Relaxed structures: Pm-3m KMgH3(110) on P42/mnm SnO2(100)

2 cells of KMgH3(110) on 3 of SnO2(100), with [1-10] along [01-1]; the film is strained by +3.6% and −1.2% in the plane and −0.1% along its normal. The learned potential PET-MAD placed the film on the substrate, for up to three pairs of terminations. DFT then relaxed up to 6 Å on each side of the interface, with the rest of the substrate held and the rest of the film rigid, and the same atoms of each slab alone.

The interface (42 H, 14 K, 14 Mg, 48 O and 24 Sn atoms), relaxed in r2SCAN+rVV10:
142
Lattice="3.2048 4.7519 0 -6.4097 4.7519 0 0 0 51.84" pbc="T T F"
O -0.001 1.725 6.623
O -3.206 6.477 6.623
O -0.001 6.477 6.623
Sn -1.603 2.321 7.657
Sn -4.808 7.073 7.657
Sn -1.603 7.073 7.657
O -3.205 3.425 8.516
O 0 3.425 8.516
O -3.205 8.177 8.516
O -4.809 5.725 9.174
O -1.604 5.725 9.174
O 1.601 5.725 9.174
Sn -0.001 0.005 10.059
Sn -3.206 4.757 10.059
Sn -0.001 4.757 10.059
O -4.809 3.822 10.966
O -1.604 3.822 10.966
O 1.601 3.822 10.966
O 0 1.451 11.518
O -3.205 6.203 11.518
O 0 6.203 11.518
Sn -1.602 2.376 12.431
Sn 1.602 2.376 12.431
Sn -1.602 7.128 12.431
O -3.205 3.299 13.354
O 0 3.3 13.354
O -3.205 8.052 13.354
O -4.807 5.676 13.883
O -1.602 5.676 13.883
O 1.602 5.676 13.883
Sn 0 0 14.807
Sn -3.205 4.752 14.807
Sn 0 4.752 14.807
O -4.807 3.828 15.73
O -1.602 3.828 15.73
O 1.602 3.828 15.73
O 0 1.452 16.259
O -3.205 6.204 16.259
O 0 6.204 16.259
Sn -1.602 2.376 17.183
Sn 1.602 2.376 17.183
Sn -1.602 7.128 17.183
O -3.205 3.299 18.106
O 0 3.3 18.106
O -3.205 8.052 18.106
O -4.807 5.676 18.635
O -1.602 5.676 18.635
O 1.602 5.676 18.635
Sn 0 0 19.559
Sn -3.205 4.752 19.559
Sn 0 4.752 19.559
O -4.803 3.818 20.479
O 1.601 3.818 20.464
O -1.605 3.853 20.489
O -0.025 1.464 21
O -3.211 6.183 21.003
O 0.03 6.218 21.022
Sn 1.578 2.356 21.911
Sn -1.587 7.088 21.912
Sn -1.597 2.441 21.96
O 0.013 3.381 22.82
O -3.193 8.001 22.769
O -3.235 3.307 22.936
O -4.85 5.673 23.377
O -1.607 5.7 23.428
O 1.659 5.786 23.412
Sn -3.23 9.399 24.174
Sn 0.032 4.794 24.349
Sn -3.222 4.765 24.393
O 1.638 3.796 25.08
O -1.556 3.926 25.385
O -4.975 4.009 25.421
H -3.428 6.028 25.647
H 0.258 6.071 25.672
H -0.074 1.452 26.934
Mg -1.725 2.756 26.977
Mg -4.803 4.961 27.163
K -1.644 6.341 27.206
H -3.282 3.806 27.469
K 1.533 3.826 27.456
H -0.834 3.853 28.526
H 0.771 6.201 28.52
H -4.083 6.254 28.522
H -2.506 8.622 28.577
K -0.08 1.495 29.931
K -3.241 3.836 29.988
Mg -0.069 5.053 29.974
H -1.666 6.241 29.979
Mg -3.256 7.415 30.019
H 1.542 3.844 30.067
H -0.871 3.866 31.38
H -4.062 6.218 31.378
H 0.737 6.241 31.377
H -2.452 8.599 31.394
H -0.059 1.48 32.786
Mg -1.661 2.668 32.786
H -3.263 3.856 32.786
K 1.544 3.856 32.786
Mg -4.866 5.044 32.786
K -1.661 6.232 32.786
H -0.86 3.856 34.191
H -4.065 6.232 34.191
H 0.743 6.232 34.191
H -2.462 8.608 34.191
K -0.059 1.48 35.595
K -3.263 3.856 35.595
H 1.544 3.856 35.595
Mg -0.059 5.044 35.595
H -1.661 6.232 35.595
Mg -3.263 7.42 35.595
H -0.86 3.856 36.999
H -4.065 6.232 36.999
H 0.743 6.232 36.999
H -2.462 8.608 36.999
H -0.059 1.48 38.403
Mg -1.661 2.668 38.403
H -3.263 3.856 38.403
K 1.544 3.856 38.403
Mg -4.866 5.044 38.403
K -1.661 6.232 38.403
H -0.86 3.856 39.807
H -4.065 6.232 39.807
H 0.743 6.232 39.807
H -2.462 8.608 39.807
K -0.081 1.453 41.184
K -3.286 3.829 41.184
H 1.548 3.86 41.208
Mg -0.063 5.032 41.227
H -1.657 6.236 41.208
Mg -3.268 7.409 41.227
H -0.885 3.812 42.485
H -4.09 6.188 42.485
H 0.687 6.17 42.716
H -2.518 8.546 42.716
H -0.163 1.336 43.906
Mg -1.598 2.76 43.892
H -3.367 3.712 43.906
Mg -4.803 5.136 43.892
K 1.521 3.737 44.234
K -1.684 6.113 44.234
H -0.908 3.749 45.251
H -4.113 6.125 45.251

The strained slab of Pm-3m KMgH3(110) alone (42 H, 14 K and 14 Mg atoms), relaxed in r2SCAN+rVV10:
70
Lattice="3.2048 4.7519 0 -6.4097 4.7519 0 0 0 33.6" pbc="T T F"
H -4.062 6.246 7.155
H 0.744 6.218 7.158
K 1.547 3.854 8.148
K -1.659 6.232 8.186
H -0.054 1.482 8.535
Mg -1.774 2.484 8.506
H -3.259 3.858 8.469
Mg -4.745 5.229 8.505
H -0.824 3.891 9.613
H -2.489 8.577 9.615
H -4.052 6.218 9.934
H 0.738 6.255 9.94
K -0.055 1.481 11.226
K -3.261 3.858 11.204
H 1.549 3.858 11.17
Mg -0.058 5.038 11.173
H -1.656 6.234 11.184
Mg -3.255 7.429 11.173
H -2.447 8.632 12.55
H -0.866 3.836 12.55
H 0.737 6.214 12.62
H -4.05 6.254 12.62
H -0.054 1.482 13.991
Mg -1.657 2.67 13.991
H -3.259 3.858 13.991
K 1.548 3.858 13.991
Mg -4.861 5.046 13.991
K -1.657 6.234 13.991
H -0.855 3.858 15.395
H -4.06 6.234 15.395
H 0.747 6.234 15.395
H -2.458 8.61 15.395
K -0.054 1.482 16.799
K -3.259 3.858 16.799
H 1.548 3.858 16.799
Mg -0.054 5.046 16.799
H -1.657 6.234 16.799
Mg -3.259 7.422 16.799
H -0.855 3.858 18.203
H -4.06 6.234 18.203
H 0.747 6.234 18.203
H -2.458 8.61 18.203
H -0.054 1.482 19.607
Mg -1.657 2.67 19.607
H -3.259 3.858 19.607
K 1.548 3.858 19.607
Mg -4.861 5.046 19.607
K -1.657 6.234 19.607
H -0.855 3.858 21.012
H -4.06 6.234 21.012
H 0.747 6.234 21.012
H -2.458 8.61 21.012
K -0.077 1.454 22.389
K -3.282 3.83 22.389
H 1.552 3.862 22.413
Mg -0.059 5.034 22.431
H -1.653 6.238 22.413
Mg -3.263 7.41 22.431
H -0.88 3.813 23.689
H -4.085 6.189 23.689
H 0.692 6.172 23.921
H -2.513 8.548 23.921
H -0.158 1.337 25.11
Mg -1.593 2.762 25.096
H -3.363 3.713 25.11
Mg -4.798 5.138 25.096
K 1.526 3.738 25.438
K -1.679 6.114 25.438
H -0.903 3.75 26.456
H -4.108 6.126 26.456
